Relaxed point defects in LiTaO2 (P63/mmc)

Each is one defect in a periodic cell, named by the atoms that it adds and removes. Nearby atoms may have rearranged, and its site needn't be the most stable one. Unless it was free, the lattice is the bulk crystal's, which may come from another functional.

One Ta vacancy (Li24O48Ta23, net moment 1 μB), relaxed in r2SCAN:
95
Lattice="-8.6721 -5.0068 0 8.6721 -5.0068 0 0 0 10.4801" pbc="T T T"
Li -5.79 -5.009 0.011
Li -2.867 -5.019 0.029
Li 0 -5.014 0.025
Li 2.867 -5.019 0.029
Li 5.79 -5.009 0.011
Li -4.349 -2.517 0.028
Li -1.44 -2.465 0.021
Li 1.44 -2.465 0.021
Li 4.349 -2.517 0.028
O 0 -8.344 1.278
O -7.221 -5.842 1.29
O -4.328 -5.846 1.279
O -1.445 -5.835 1.289
O 1.445 -5.835 1.289
O 4.328 -5.846 1.279
O 7.221 -5.842 1.29
O -5.775 -3.341 1.29
O -2.89 -3.338 1.281
O 0 -3.331 1.281
O 2.89 -3.338 1.281
O 5.775 -3.341 1.29
Ta -5.778 -6.676 2.62
Ta -2.885 -6.68 2.62
Ta 0 -6.675 2.62
Ta 2.885 -6.68 2.62
Ta 5.778 -6.676 2.62
Ta -7.225 -4.173 2.62
Ta -4.334 -4.175 2.62
Ta -1.444 -4.169 2.62
Ta 1.444 -4.169 2.62
Ta 4.334 -4.175 2.62
Ta 7.225 -4.173 2.62
Ta 0 -1.661 2.62
O -7.221 -5.842 3.95
O 7.221 -5.842 3.95
O 0 -8.344 3.962
O -4.328 -5.846 3.961
O -1.445 -5.835 3.951
O 1.445 -5.835 3.951
O 4.328 -5.846 3.961
O -5.775 -3.341 3.95
O -2.89 -3.338 3.959
O 0 -3.331 3.959
O 2.89 -3.338 3.959
O 5.775 -3.341 3.95
Li -5.79 -5.009 5.229
Li -2.867 -5.019 5.211
Li 0 -5.014 5.216
Li 2.867 -5.019 5.211
Li 5.79 -5.009 5.229
Li -4.349 -2.517 5.212
Li -1.44 -2.465 5.219
Li 1.44 -2.465 5.219
Li 4.349 -2.517 5.212
Li 0 -9.907 5.372
Li -1.366 -7.563 5.355
Li 1.366 -7.563 5.355
O -5.744 -6.691 6.536
O 5.744 -6.691 6.536
O 0 -6.512 6.535
O -7.084 -4.225 6.529
O -4.298 -4.209 6.547
O 4.298 -4.209 6.547
O 7.084 -4.225 6.529
O -1.443 -4.138 6.547
O 1.443 -4.138 6.547
O 0 -1.617 6.531
O -2.786 -6.731 6.572
O 2.786 -6.731 6.572
Ta -4.273 -5.889 7.86
Ta 4.273 -5.889 7.86
Ta -7.195 -5.807 7.86
Ta -1.373 -5.777 7.86
Ta 1.373 -5.777 7.86
Ta 7.195 -5.807 7.86
Ta -5.768 -3.457 7.86
Ta 5.768 -3.457 7.86
Ta -2.889 -3.327 7.86
Ta 0 -3.271 7.86
Ta 2.889 -3.327 7.86
O -2.786 -6.731 9.149
O 2.786 -6.731 9.149
O -5.744 -6.691 9.185
O 5.744 -6.691 9.185
O 0 -6.512 9.185
O -7.084 -4.225 9.191
O -4.298 -4.209 9.173
O 4.298 -4.209 9.173
O 7.084 -4.225 9.191
O -1.443 -4.138 9.173
O 1.443 -4.138 9.173
O 0 -1.617 9.189
Li 0 -9.907 10.348
Li -1.366 -7.563 10.365
Li 1.366 -7.563 10.365
